Relaxed structures from a DFT study of these cases:
- (cyclopentadienyl)tris(dimethylamido)hafnium adsorbed on a full inhibitor layer of isopropanol (bound by iPrOH → C3H7O* + ½ H2; 3.8 per nm²) on bare Ru(0001)
- the reaction HfCp(NMe2)3 → C11H22HfN3* + H* (by C-H scission; HfCp(NMe2)3 = (cyclopentadienyl)tris(dimethylamido)hafnium) at a full inhibitor layer of isopropanol (bound by iPrOH → C3H7O* + ½ H2; 3.8 per nm²) on bare Ru(0001)
- the reaction [C3H7O]* + HfCp(NMe2)3 → NMe2* + [C3H7O]Hf(C5H5)(NMe2)2 (HfCp(NMe2)3 = (cyclopentadienyl)tris(dimethylamido)hafnium) at a full inhibitor layer of isopropanol (bound by iPrOH → C3H7O* + ½ H2; 3.8 per nm²) on bare Ru(0001)
- the reaction HfCp(NMe2)3 → Hf(C5H5)(NMe2)2* + NMe2* (HfCp(NMe2)3 = (cyclopentadienyl)tris(dimethylamido)hafnium) at a full inhibitor layer of isopropanol (bound by iPrOH → C3H7O* + ½ H2; 3.8 per nm²) on bare Ru(0001)
- (cyclopentadienyl)tris(dimethylamido)hafnium adsorbed on a full inhibitor layer of isopropanol (bound by iPrOH → C3H7O* + ½ H2; 3.8 per nm²), less one molecule per cell, on bare Ru(0001)
- the reaction HfCp(NMe2)3 → C11H22HfN3* + H* (by C-H scission; HfCp(NMe2)3 = (cyclopentadienyl)tris(dimethylamido)hafnium) at a full inhibitor layer of isopropanol (bound by iPrOH → C3H7O* + ½ H2; 3.8 per nm²), less one molecule per cell, on bare Ru(0001)

They can include metastable forms and reference structures, such as a clean host or a free molecule. Learned potentials proposed many of the starting structures, and made any amorphous part.

A slab (C26H58HfN3O5Ru100), relaxed in r2SCAN+rVV10 with the first 50 atoms held:
193
Lattice="13.485 0 0 -6.7425 11.6784 0 0 0 27.5" pbc="T T F"
Ru 0 1.557 6
Ru 2.697 1.557 6
Ru 5.394 1.557 6
Ru 8.091 1.557 6
Ru 10.788 1.557 6
Ru -1.349 3.893 6
Ru 1.348 3.893 6
Ru 4.045 3.893 6
Ru 6.742 3.893 6
Ru 9.439 3.893 6
Ru -2.697 6.229 6
Ru 0 6.229 6
Ru 2.697 6.229 6
Ru 5.394 6.229 6
Ru 8.091 6.229 6
Ru -4.046 8.564 6
Ru -1.349 8.564 6
Ru 1.348 8.564 6
Ru 4.045 8.564 6
Ru 6.742 8.564 6
Ru -5.394 10.9 6
Ru -2.697 10.9 6
Ru 0 10.9 6
Ru 2.697 10.9 6
Ru 5.394 10.9 6
Ru 1.348 0.779 8.126
Ru 4.045 0.779 8.126
Ru 6.742 0.779 8.126
Ru 9.439 0.779 8.126
Ru 12.136 0.779 8.126
Ru 0 3.114 8.126
Ru 2.697 3.114 8.126
Ru 5.394 3.114 8.126
Ru 8.091 3.114 8.126
Ru 10.788 3.114 8.126
Ru -1.349 5.45 8.126
Ru 1.348 5.45 8.126
Ru 4.045 5.45 8.126
Ru 6.742 5.45 8.126
Ru 9.439 5.45 8.126
Ru -2.697 7.786 8.126
Ru 0 7.786 8.126
Ru 2.697 7.786 8.126
Ru 5.394 7.786 8.126
Ru 8.091 7.786 8.126
Ru -4.046 10.121 8.126
Ru -1.349 10.121 8.126
Ru 1.348 10.121 8.126
Ru 4.045 10.121 8.126
Ru 6.742 10.121 8.126
Ru 10.79 1.561 10.213
Ru 1.35 3.897 10.235
Ru 4.049 3.881 10.238
Ru 6.744 3.902 10.243
Ru -2.698 6.228 10.249
Ru 8.089 6.221 10.235
Ru 4.046 8.552 10.216
Ru -5.383 10.9 10.213
Ru -0.007 10.898 10.217
Ru 0.015 1.555 10.257
Ru 2.69 1.558 10.257
Ru 5.399 1.562 10.255
Ru 8.085 1.556 10.262
Ru -1.351 3.91 10.267
Ru 9.442 3.902 10.254
Ru -0.001 6.229 10.266
Ru 2.69 6.239 10.259
Ru 5.403 6.226 10.271
Ru -4.034 8.561 10.261
Ru -1.344 8.571 10.269
Ru 1.353 8.554 10.279
Ru 6.738 8.559 10.27
Ru -2.688 10.883 10.265
Ru 2.697 10.896 10.27
Ru 5.395 10.896 10.266
Ru 1.346 0.777 12.32
Ru 4.048 0.823 12.274
Ru 6.749 0.783 12.325
Ru 9.486 0.792 12.302
Ru 12.1 0.801 12.294
Ru 0.029 3.101 12.28
Ru 2.713 3.127 12.314
Ru 5.44 3.095 12.3
Ru 8.028 3.127 12.283
Ru 10.792 3.069 12.284
Ru 1.379 5.437 12.336
Ru 4.04 5.387 12.299
Ru 6.729 5.432 12.302
Ru 8.046 7.747 12.276
Ru -2.702 7.809 12.342
Ru 0.058 7.758 12.299
Ru 2.699 7.805 12.335
Ru 5.417 7.777 12.334
Ru -4.047 10.134 12.312
Ru -1.335 10.148 12.334
Ru 1.305 10.146 12.306
Ru 4.057 10.065 12.304
Ru 6.786 10.149 12.295
Ru -1.359 5.432 12.367
Ru 9.414 5.447 12.417
O 4.11 8.539 13.839
O -5.389 10.917 13.82
O 10.813 1.477 13.867
O 2.731 4.614 13.884
O 0.013 10.959 13.853
C 9.393 6.411 14.44
C 10.066 5.097 14.451
C -1.954 5.34 14.499
C -1.751 6.783 14.463
C -3.041 7.457 14.513
H -0.824 7.262 14.747
H 9.618 4.188 14.825
H 8.378 6.593 14.788
H -1.255 4.645 14.946
H -3.205 8.473 14.852
H 1.689 2.507 15.076
H 2.844 0.754 15.247
H -0.551 1.769 15.236
H 4.195 2.763 15.154
H 6.816 9.233 15.159
C -5.503 11.013 15.248
H 11.02 0.049 15.292
C 10.879 1.139 15.26
H 8.743 1.313 15.257
H 6.495 1.503 15.289
H 0.652 3.908 15.323
C 2.756 4.347 15.29
H 5.919 7.25 15.291
C 4.208 8.566 15.275
C 0.089 11.053 15.283
H 0.435 0.053 15.43
H 4.922 4.356 15.351
H 2.326 9.561 15.405
H 5.036 0.532 15.471
H 4.365 6.444 15.472
H 0.13 8.921 15.479
H 4.785 9.465 15.524
H 1.152 11.159 15.524
C 1.591 3.444 15.631
H 2.228 7.803 15.561
H -1.484 9.642 15.612
C 4.088 3.724 15.666
H -3.417 10.788 15.678
C 6.086 0.603 15.755
H 2.634 5.315 15.796
C 4.933 7.33 15.756
C 2.813 8.686 15.837
C 7.582 9.666 15.804
C -4.2 11.54 15.798
C 9.577 1.526 15.926
C 12.064 1.841 15.892
H -5.059 8.975 15.852
C -0.432 9.766 15.877
H 7.69 4.819 15.951
H -1.649 2.898 16.055
H 0.164 5.958 16.116
H 9.581 2.592 16.157
H 1.547 3.23 16.702
H 4.147 3.562 16.746
Hf -3.077 6.21 16.686
H 6.154 0.698 16.843
H 5.047 7.349 16.844
H 7.177 9.773 16.813
H 2.456 0.113 16.859
H 9.435 0.977 16.862
H 12.309 1.399 16.862
H 7.725 3.308 16.86
C 7.893 4.391 16.937
H 2.83 8.783 16.925
H -0.33 9.771 16.966
C 0.099 6.109 17.193
N 9.235 4.698 17.401
H 0.644 7.035 17.435
H 7.127 4.778 17.628
H -2.35 8.978 17.595
H 0.638 5.283 17.678
N -1.273 6.184 17.651
N -3.963 7.648 17.834
H -3.899 9.762 17.939
C -3.279 8.883 18.158
H 7.769 6.622 18.374
H 7.643 8.385 18.467
H 9.366 2.95 18.579
C 8.316 7.529 18.624
C 9.499 4.038 18.665
H 10.524 4.22 18.994
C -1.278 6.378 19.095
H -3.025 8.926 19.23
H -0.711 7.278 19.375
H 8.818 4.387 19.457
H -2.294 6.487 19.478
H -0.809 5.526 19.61
H 8.548 7.504 19.701

A slab (C15H35O5Ru100), relaxed in r2SCAN+rVV10 with the first 50 atoms held:
155
Lattice="13.485 0 0 -6.7425 11.6784 0 0 0 25" pbc="T T F"
Ru 0 1.557 6
Ru 2.697 1.557 6
Ru 5.394 1.557 6
Ru 8.091 1.557 6
Ru 10.788 1.557 6
Ru -1.349 3.893 6
Ru 1.348 3.893 6
Ru 4.045 3.893 6
Ru 6.742 3.893 6
Ru 9.439 3.893 6
Ru -2.697 6.229 6
Ru 0 6.229 6
Ru 2.697 6.229 6
Ru 5.394 6.229 6
Ru 8.091 6.229 6
Ru -4.046 8.564 6
Ru -1.349 8.564 6
Ru 1.348 8.564 6
Ru 4.045 8.564 6
Ru 6.742 8.564 6
Ru -5.394 10.9 6
Ru -2.697 10.9 6
Ru 0 10.9 6
Ru 2.697 10.9 6
Ru 5.394 10.9 6
Ru 1.348 0.779 8.126
Ru 4.045 0.779 8.126
Ru 6.742 0.779 8.126
Ru 9.439 0.779 8.126
Ru 12.136 0.779 8.126
Ru 0 3.114 8.126
Ru 2.697 3.114 8.126
Ru 5.394 3.114 8.126
Ru 8.091 3.114 8.126
Ru 10.788 3.114 8.126
Ru -1.349 5.45 8.126
Ru 1.348 5.45 8.126
Ru 4.045 5.45 8.126
Ru 6.742 5.45 8.126
Ru 9.439 5.45 8.126
Ru -2.697 7.786 8.126
Ru 0 7.786 8.126
Ru 2.697 7.786 8.126
Ru 5.394 7.786 8.126
Ru 8.091 7.786 8.126
Ru -4.046 10.121 8.126
Ru -1.349 10.121 8.126
Ru 1.348 10.121 8.126
Ru 4.045 10.121 8.126
Ru 6.742 10.121 8.126
Ru 5.389 1.561 10.246
Ru 8.092 1.566 10.239
Ru 10.784 1.56 10.245
Ru -1.353 3.905 10.247
Ru 4.055 3.885 10.244
Ru 4.043 8.561 10.223
Ru -5.389 10.9 10.215
Ru -0.008 10.897 10.238
Ru 0.016 1.551 10.256
Ru 2.691 1.555 10.264
Ru 1.343 3.893 10.266
Ru 6.741 3.893 10.253
Ru 9.436 3.898 10.251
Ru -2.695 6.224 10.254
Ru -0.002 6.229 10.27
Ru 2.692 6.237 10.255
Ru 5.407 6.229 10.27
Ru 8.098 6.224 10.255
Ru -4.037 8.559 10.254
Ru -1.34 8.562 10.257
Ru 1.345 8.553 10.276
Ru 6.747 8.564 10.269
Ru -2.687 10.891 10.258
Ru 2.715 10.902 10.251
Ru 5.391 10.896 10.278
Ru 1.382 0.752 12.321
Ru 4.093 0.8 12.281
Ru 6.752 0.766 12.318
Ru 9.393 0.76 12.308
Ru 12.094 0.825 12.307
Ru -0.029 3.098 12.307
Ru 2.71 3.136 12.315
Ru 5.439 3.095 12.298
Ru 10.813 3.106 12.318
Ru 8.082 3.159 12.293
Ru 1.368 5.444 12.338
Ru 4.05 5.391 12.305
Ru 6.758 5.45 12.309
Ru -1.358 5.484 12.307
Ru 9.449 5.453 12.308
Ru 8.097 7.727 12.298
Ru -2.687 7.786 12.307
Ru -0.003 7.77 12.312
Ru 2.711 7.806 12.321
Ru 5.411 7.785 12.324
Ru -4.026 10.11 12.318
Ru -1.376 10.09 12.301
Ru 4.068 10.09 12.322
Ru 6.793 10.149 12.313
Ru 1.314 10.156 12.304
O 4.08 8.55 13.828
O -5.29 10.895 13.839
O 8.054 0.062 13.87
O 11.937 2.25 13.913
O 2.724 4.628 13.872
H 10.383 1.526 15.008
H 3.46 0.327 15.12
H 6.704 2.014 15.23
C 11.337 2.03 15.204
H 8.443 2.316 15.189
H 1.443 2.677 15.196
H 3.961 2.658 15.203
H 10.446 3.991 15.247
H -3.022 10.252 15.186
C 7.885 0.219 15.29
H 0.577 4.22 15.283
C 2.716 4.401 15.289
H 4.484 6.415 15.326
H 5.949 7.388 15.328
C 4.108 8.519 15.273
H -5.021 8.695 15.32
C -5.087 10.841 15.271
H -0.94 11.442 15.283
H 4.866 4.17 15.353
H 2.188 7.565 15.43
H 2.123 9.323 15.359
H 0.084 10.009 15.43
H 12.367 0.17 15.458
H 6.841 9.386 15.49
C 7.668 1.682 15.627
H 4.589 9.457 15.584
C -3.627 11.074 15.582
C 3.967 3.642 15.683
C 1.444 3.671 15.658
C 4.93 7.331 15.717
C -0.029 11.05 15.74
H 2.078 11.541 15.745
H -5.685 11.656 15.686
H 2.712 5.392 15.76
C 2.681 8.482 15.769
C 7.888 9.51 15.77
C 11.08 3.362 15.878
C 12.216 1.102 16.01
H -1.467 3.889 16.057
H -0.3 1.564 16.204
H 7.672 1.825 16.711
H 1.359 3.565 16.743
H -3.475 11.141 16.663
H 10.578 3.208 16.836
H 4.011 3.509 16.767
H 4.965 7.272 16.808
H -0.136 11.088 16.827
H 2.644 8.527 16.86
H 7.974 9.446 16.858
H 11.744 0.871 16.969

A slab (C26H58HfN3O5Ru100), relaxed in r2SCAN+rVV10 with the first 50 atoms held:
193
Lattice="13.485 0 0 -6.7425 11.6784 0 0 0 27.5" pbc="T T F"
Ru 0 1.557 6
Ru 2.697 1.557 6
Ru 5.394 1.557 6
Ru 8.091 1.557 6
Ru 10.788 1.557 6
Ru -1.349 3.893 6
Ru 1.348 3.893 6
Ru 4.045 3.893 6
Ru 6.742 3.893 6
Ru 9.439 3.893 6
Ru -2.697 6.229 6
Ru 0 6.229 6
Ru 2.697 6.229 6
Ru 5.394 6.229 6
Ru 8.091 6.229 6
Ru -4.046 8.564 6
Ru -1.349 8.564 6
Ru 1.348 8.564 6
Ru 4.045 8.564 6
Ru 6.742 8.564 6
Ru -5.394 10.9 6
Ru -2.697 10.9 6
Ru 0 10.9 6
Ru 2.697 10.9 6
Ru 5.394 10.9 6
Ru 1.348 0.779 8.126
Ru 4.045 0.779 8.126
Ru 6.742 0.779 8.126
Ru 9.439 0.779 8.126
Ru 12.136 0.779 8.126
Ru 0 3.114 8.126
Ru 2.697 3.114 8.126
Ru 5.394 3.114 8.126
Ru 8.091 3.114 8.126
Ru 10.788 3.114 8.126
Ru -1.349 5.45 8.126
Ru 1.348 5.45 8.126
Ru 4.045 5.45 8.126
Ru 6.742 5.45 8.126
Ru 9.439 5.45 8.126
Ru -2.697 7.786 8.126
Ru 0 7.786 8.126
Ru 2.697 7.786 8.126
Ru 5.394 7.786 8.126
Ru 8.091 7.786 8.126
Ru -4.046 10.121 8.126
Ru -1.349 10.121 8.126
Ru 1.348 10.121 8.126
Ru 4.045 10.121 8.126
Ru 6.742 10.121 8.126
Ru 5.395 1.567 10.249
Ru 8.083 1.555 10.249
Ru 10.791 1.554 10.206
Ru 1.348 3.896 10.233
Ru 4.05 3.885 10.236
Ru 6.742 3.901 10.247
Ru 4.045 8.552 10.214
Ru -5.384 10.901 10.213
Ru -0.007 10.901 10.226
Ru 0.014 1.558 10.254
Ru 2.686 1.557 10.259
Ru -1.352 3.903 10.264
Ru 9.44 3.895 10.258
Ru -2.708 6.222 10.256
Ru -0.004 6.227 10.272
Ru 2.689 6.244 10.257
Ru 5.405 6.234 10.271
Ru 8.092 6.214 10.254
Ru -4.039 8.558 10.256
Ru -1.346 8.572 10.277
Ru 1.347 8.556 10.284
Ru 6.738 8.564 10.264
Ru -2.686 10.883 10.264
Ru 2.69 10.895 10.264
Ru 5.401 10.896 10.265
Ru 1.348 0.776 12.319
Ru 4.053 0.823 12.268
Ru 6.743 0.773 12.312
Ru 9.481 0.792 12.282
Ru 12.098 0.791 12.291
Ru 0.026 3.093 12.277
Ru 2.71 3.134 12.314
Ru 5.423 3.093 12.294
Ru 8.042 3.122 12.298
Ru 10.803 3.059 12.295
Ru -1.349 5.442 12.333
Ru 1.381 5.442 12.322
Ru 4.038 5.396 12.291
Ru 6.737 5.459 12.327
Ru -2.705 7.794 12.325
Ru 0.039 7.761 12.304
Ru 2.694 7.81 12.334
Ru 5.426 7.785 12.339
Ru 8.045 7.764 12.282
Ru -4.053 10.132 12.301
Ru -1.329 10.142 12.326
Ru 4.054 10.069 12.289
Ru 6.793 10.146 12.307
Ru 1.295 10.162 12.324
Ru 9.452 5.444 12.444
H 8.101 4.638 13.393
O 10.765 1.453 13.846
O 4.106 8.588 13.817
O 2.721 4.65 13.862
O -5.28 10.967 13.855
O 0.071 11.108 13.951
C -2.924 6.069 14.085
C -1.706 5.467 14.643
C -2.897 7.445 14.589
H -3.749 8.118 14.611
H -1.507 4.402 14.681
H 3.491 0.588 14.899
H 6.788 1.979 14.882
H 12.64 0.225 15.164
C 10.731 1.152 15.249
H 1.857 2.534 15.184
H 4.296 2.979 15.226
C 4.225 8.8 15.238
H 2.301 9.703 15.239
H -3.013 10.543 15.226
H 8.237 0.008 15.286
H 10.231 0.178 15.341
H 0.702 3.864 15.31
C 2.762 4.466 15.278
H 4.91 4.63 15.28
H 7.729 6.048 15.313
H 5.984 7.583 15.334
C -1.68 7.66 15.325
C -5.066 11.19 15.261
C 0.406 11.557 15.28
C -0.962 6.469 15.363
H 4.767 9.749 15.353
H 1.13 0.425 15.51
H 8.96 2.35 15.496
C -3.597 11.423 15.512
H 5.408 1.102 15.557
C 6.492 1.205 15.598
H -0.78 1.942 15.578
H 7.2 4.398 15.622
C 12.151 1.013 15.74
C 1.668 3.498 15.668
C 4.136 3.966 15.668
H 2.573 5.453 15.726
H 4.486 6.731 15.728
H 2.288 7.998 15.692
H 6.847 9.795 15.697
H -0.006 6.313 15.845
C 5.023 7.675 15.843
H -1.392 8.599 15.763
C 2.836 8.939 15.803
H 10.458 3.177 15.9
C 9.939 2.219 15.959
H -5.015 9.138 15.966
H 0.348 9.529 16.029
C 7.515 5.331 16.111
C -5.635 10.034 16.051
C 0.008 10.522 16.313
H -1.076 10.515 16.435
H 6.771 1.526 16.606
H -3.414 11.658 16.565
H 6.658 5.704 16.692
H 12.183 0.758 16.803
H 1.624 3.36 16.751
H -0.91 3.944 16.823
H 4.238 3.892 16.755
Hf -3.089 6.154 16.794
H 5.199 7.857 16.907
H 2.863 9.22 16.859
H 9.806 1.964 17.013
N 8.663 5.125 16.965
H -5.695 10.303 17.108
H 0.452 10.774 17.28
H 7.908 3.285 17.676
C -0.968 4.155 17.889
N -3.63 7.712 17.983
H -1.684 8.529 17.994
C 8.326 4.23 18.052
H -2.984 9.728 18.137
H 0.042 4.43 18.232
N -1.925 5.201 18.168
H 7.849 7.186 18.308
H -1.238 3.215 18.396
C -2.674 8.71 18.42
H 9.204 4.002 18.657
H 7.561 4.677 18.708
C 8.612 7.85 18.714
H 8.231 8.879 18.671
H -2.562 8.698 19.516
C -1.973 5.456 19.595
H -2.707 6.226 19.829
H 8.745 7.608 19.781
H -0.994 5.782 19.978
H -2.244 4.545 20.151

A slab (C26H58HfN3O5Ru100), relaxed in r2SCAN+rVV10 with the first 50 atoms held:
193
Lattice="13.485 0 0 -6.7425 11.6784 0 0 0 27.5" pbc="T T F"
Ru 0 1.557 6
Ru 2.697 1.557 6
Ru 5.394 1.557 6
Ru 8.091 1.557 6
Ru 10.788 1.557 6
Ru -1.349 3.893 6
Ru 1.348 3.893 6
Ru 4.045 3.893 6
Ru 6.742 3.893 6
Ru 9.439 3.893 6
Ru -2.697 6.229 6
Ru 0 6.229 6
Ru 2.697 6.229 6
Ru 5.394 6.229 6
Ru 8.091 6.229 6
Ru -4.046 8.564 6
Ru -1.349 8.564 6
Ru 1.348 8.564 6
Ru 4.045 8.564 6
Ru 6.742 8.564 6
Ru -5.394 10.9 6
Ru -2.697 10.9 6
Ru 0 10.9 6
Ru 2.697 10.9 6
Ru 5.394 10.9 6
Ru 1.348 0.779 8.126
Ru 4.045 0.779 8.126
Ru 6.742 0.779 8.126
Ru 9.439 0.779 8.126
Ru 12.136 0.779 8.126
Ru 0 3.114 8.126
Ru 2.697 3.114 8.126
Ru 5.394 3.114 8.126
Ru 8.091 3.114 8.126
Ru 10.788 3.114 8.126
Ru -1.349 5.45 8.126
Ru 1.348 5.45 8.126
Ru 4.045 5.45 8.126
Ru 6.742 5.45 8.126
Ru 9.439 5.45 8.126
Ru -2.697 7.786 8.126
Ru 0 7.786 8.126
Ru 2.697 7.786 8.126
Ru 5.394 7.786 8.126
Ru 8.091 7.786 8.126
Ru -4.046 10.121 8.126
Ru -1.349 10.121 8.126
Ru 1.348 10.121 8.126
Ru 4.045 10.121 8.126
Ru 6.742 10.121 8.126
Ru 0.014 1.546 10.248
Ru 5.385 1.56 10.239
Ru 8.09 1.563 10.234
Ru 10.784 1.552 10.248
Ru -1.358 3.903 10.247
Ru 1.346 3.892 10.247
Ru 4.055 3.885 10.239
Ru -2.711 6.215 10.243
Ru 4.04 8.559 10.22
Ru -5.39 10.901 10.212
Ru -2.685 10.894 10.245
Ru -0.009 10.9 10.243
Ru 2.693 1.551 10.255
Ru 6.743 3.895 10.253
Ru 9.434 3.897 10.269
Ru 0.007 6.228 10.275
Ru 2.696 6.24 10.259
Ru 5.405 6.232 10.281
Ru 8.097 6.212 10.261
Ru -4.043 8.56 10.253
Ru -1.336 8.568 10.253
Ru 1.34 8.552 10.295
Ru 6.736 8.564 10.268
Ru 2.71 10.899 10.25
Ru 5.394 10.898 10.278
Ru 1.371 0.753 12.309
Ru 4.093 0.794 12.274
Ru 6.748 0.763 12.31
Ru 9.385 0.762 12.298
Ru 12.102 0.828 12.31
Ru 0.006 3.09 12.265
Ru 2.715 3.138 12.295
Ru 5.423 3.092 12.29
Ru 8.075 3.138 12.307
Ru 10.819 3.052 12.313
Ru 1.399 5.428 12.322
Ru 4.054 5.387 12.305
Ru -1.339 5.451 12.308
Ru 6.74 5.461 12.335
Ru -2.698 7.799 12.296
Ru 0.024 7.786 12.324
Ru 2.711 7.805 12.327
Ru 5.417 7.789 12.343
Ru 8.049 7.763 12.287
Ru -4.038 10.135 12.3
Ru -1.376 10.13 12.29
Ru 4.062 10.089 12.309
Ru 6.795 10.145 12.31
Ru 1.306 10.154 12.305
Ru 9.466 5.447 12.482
H 8.099 4.662 13.426
O 4.051 8.582 13.825
O -5.303 10.911 13.838
O 7.997 0.113 13.917
O 2.695 4.56 13.9
O 11.779 2.137 14.01
C -2.812 6.122 14.068
C -1.538 5.549 14.548
C -2.748 7.53 14.507
H -3.602 8.19 14.62
H 10.144 1.125 14.702
H -1.35 4.491 14.693
H 1.996 2.184 14.939
H 6.391 2.04 15.003
H 8.09 2.517 15.035
C 11.025 1.633 15.123
H 0.68 3.342 15.113
C -0.719 6.609 15.097
C -1.442 7.799 15.069
H 3.385 0.352 15.225
H 4.32 2.822 15.172
H 2.276 9.834 15.206
H -0.993 11.286 15.187
H 5.463 11.526 15.194
C 7.736 0.397 15.3
C 2.676 4.182 15.283
H 5.536 7.1 15.35
C 4.03 8.622 15.264
H 6.723 9.461 15.263
C -5.233 10.965 15.276
H 10.019 3.518 15.433
H 4.815 4.497 15.449
H 8.021 6.488 15.378
H 1.954 8.111 15.421
H -1.115 8.762 15.427
C 7.352 1.849 15.486
C 1.668 3.069 15.494
H 0.282 6.484 15.486
H 3.877 6.509 15.488
H -3.197 10.282 15.451
H 0.924 0.162 15.564
H 4.693 9.445 15.555
C 4.066 3.745 15.704
C 2.621 8.931 15.709
H 0.224 10.117 15.742
C -3.798 11.156 15.715
H 8.668 0.19 15.845
H 7.322 4.943 15.844
H 2.37 5.075 15.848
C 4.557 7.31 15.785
H 8.296 8.863 15.803
C 7.612 9.714 15.844
C -0.098 11.155 15.804
C 11.85 0.619 15.882
C 10.568 2.769 16.008
C 7.786 5.86 16.242
H 12.709 1.107 16.353
H 11.423 3.246 16.493
H 7.268 2.086 16.551
H 1.583 2.818 16.555
H 11.251 0.146 16.666
H -0.146 4.495 16.674
Hf -2.711 6.417 16.743
H 9.911 2.392 16.796
H 4.103 3.552 16.78
H 2.575 9.077 16.792
H -3.751 11.297 16.798
H -0.345 11.386 16.843
H 7.03 6.376 16.851
H 4.639 7.324 16.875
H 7.324 9.865 16.887
N 8.964 5.567 17.03
C -0.27 4.65 17.742
H 8.172 3.77 17.801
H -0.956 8.552 17.799
N -3.007 8.067 17.898
N -1.422 5.472 18.021
H -2.031 9.947 17.992
C 8.634 4.706 18.146
H 0.657 5.105 18.127
H -0.357 3.656 18.211
H 8.437 7.858 18.327
C -1.879 8.895 18.276
H -4.431 9.514 18.491
C -4.188 8.451 18.638
H 9.525 4.448 18.72
H 7.912 5.19 18.822
H -1.714 8.87 19.364
C -1.568 5.647 19.456
H -2.417 6.291 19.691
H -4.044 8.307 19.722
H -0.665 6.095 19.898
H -1.726 4.68 19.957

A slab (C15H35O5Ru100), relaxed in r2SCAN+rVV10 with the first 50 atoms held:
155
Lattice="13.485 0 0 -6.7425 11.6784 0 0 0 25" pbc="T T F"
Ru 0 1.557 6
Ru 2.697 1.557 6
Ru 5.394 1.557 6
Ru 8.091 1.557 6
Ru 10.788 1.557 6
Ru -1.349 3.893 6
Ru 1.348 3.893 6
Ru 4.045 3.893 6
Ru 6.742 3.893 6
Ru 9.439 3.893 6
Ru -2.697 6.229 6
Ru 0 6.229 6
Ru 2.697 6.229 6
Ru 5.394 6.229 6
Ru 8.091 6.229 6
Ru -4.046 8.564 6
Ru -1.349 8.564 6
Ru 1.348 8.564 6
Ru 4.045 8.564 6
Ru 6.742 8.564 6
Ru -5.394 10.9 6
Ru -2.697 10.9 6
Ru 0 10.9 6
Ru 2.697 10.9 6
Ru 5.394 10.9 6
Ru 1.348 0.779 8.126
Ru 4.045 0.779 8.126
Ru 6.742 0.779 8.126
Ru 9.439 0.779 8.126
Ru 12.136 0.779 8.126
Ru 0 3.114 8.126
Ru 2.697 3.114 8.126
Ru 5.394 3.114 8.126
Ru 8.091 3.114 8.126
Ru 10.788 3.114 8.126
Ru -1.349 5.45 8.126
Ru 1.348 5.45 8.126
Ru 4.045 5.45 8.126
Ru 6.742 5.45 8.126
Ru 9.439 5.45 8.126
Ru -2.697 7.786 8.126
Ru 0 7.786 8.126
Ru 2.697 7.786 8.126
Ru 5.394 7.786 8.126
Ru 8.091 7.786 8.126
Ru -4.046 10.121 8.126
Ru -1.349 10.121 8.126
Ru 1.348 10.121 8.126
Ru 4.045 10.121 8.126
Ru 6.742 10.121 8.126
Ru 5.389 1.561 10.246
Ru 8.092 1.566 10.238
Ru 10.783 1.56 10.245
Ru -1.353 3.905 10.247
Ru 4.056 3.885 10.244
Ru 4.044 8.56 10.223
Ru -5.39 10.9 10.216
Ru -0.009 10.897 10.238
Ru 0.016 1.55 10.256
Ru 2.692 1.555 10.264
Ru 1.343 3.893 10.266
Ru 6.74 3.893 10.253
Ru 9.436 3.898 10.252
Ru -2.695 6.224 10.254
Ru -0.001 6.229 10.271
Ru 2.692 6.237 10.255
Ru 5.407 6.23 10.27
Ru 8.098 6.223 10.255
Ru -4.037 8.559 10.255
Ru -1.339 8.562 10.257
Ru 1.345 8.552 10.276
Ru 6.746 8.564 10.27
Ru -2.687 10.891 10.258
Ru 2.714 10.902 10.25
Ru 5.391 10.896 10.279
Ru 1.382 0.754 12.32
Ru 4.093 0.8 12.281
Ru 6.753 0.766 12.317
Ru 9.392 0.761 12.309
Ru 12.093 0.826 12.307
Ru -0.029 3.098 12.306
Ru 2.71 3.136 12.313
Ru 5.44 3.096 12.297
Ru 10.814 3.106 12.316
Ru 8.082 3.158 12.293
Ru 1.367 5.444 12.338
Ru 4.048 5.391 12.305
Ru -1.359 5.483 12.307
Ru 6.757 5.45 12.31
Ru 9.447 5.453 12.309
Ru 8.097 7.729 12.299
Ru -2.686 7.787 12.307
Ru -0.001 7.772 12.312
Ru 2.712 7.806 12.321
Ru 5.411 7.786 12.325
Ru -4.028 10.11 12.319
Ru -1.376 10.09 12.302
Ru 4.066 10.09 12.32
Ru 6.792 10.147 12.313
Ru 1.313 10.155 12.303
O 4.074 8.553 13.828
O -5.297 10.901 13.836
O 8.052 0.061 13.87
O 11.936 2.253 13.914
O 2.732 4.623 13.873
H 10.381 1.531 15.01
H 3.452 0.311 15.141
H 6.708 2.024 15.242
C 11.332 2.044 15.205
H 8.447 2.319 15.158
H 3.995 2.646 15.18
H 1.469 2.658 15.172
H 10.42 3.995 15.222
H -3.052 10.233 15.203
C 7.885 0.226 15.29
H 0.599 4.194 15.318
H 4.89 4.164 15.326
C 2.739 4.382 15.289
H 4.466 6.418 15.316
C 4.071 8.517 15.274
H 8.404 8.704 15.335
H 2.074 9.298 15.316
C -5.11 10.851 15.269
H -0.944 11.465 15.293
H 5.921 7.404 15.375
H 2.158 7.541 15.392
H 0.069 10.024 15.438
H 12.369 0.193 15.492
H 6.792 9.423 15.475
C 7.68 1.692 15.62
H 4.535 9.458 15.599
C -3.65 11.061 15.596
H 1.043 0 15.672
C 1.475 3.639 15.661
C 3.999 3.629 15.663
C 4.892 7.333 15.73
C 2.633 8.464 15.739
C -0.034 11.067 15.746
H 2.076 11.542 15.745
H 2.734 5.368 15.769
C 7.836 9.532 15.771
C 11.063 3.382 15.86
C 12.209 1.131 16.03
H -1.489 3.924 16.025
H -0.311 1.6 16.226
H 7.709 1.844 16.702
H 1.41 3.502 16.744
H 4.056 3.491 16.746
H -3.508 11.124 16.677
H 10.568 3.239 16.823
H 4.894 7.264 16.821
H 2.575 8.512 16.829
H -0.136 11.108 16.834
H 7.905 9.474 16.86
H 11.73 0.909 16.987
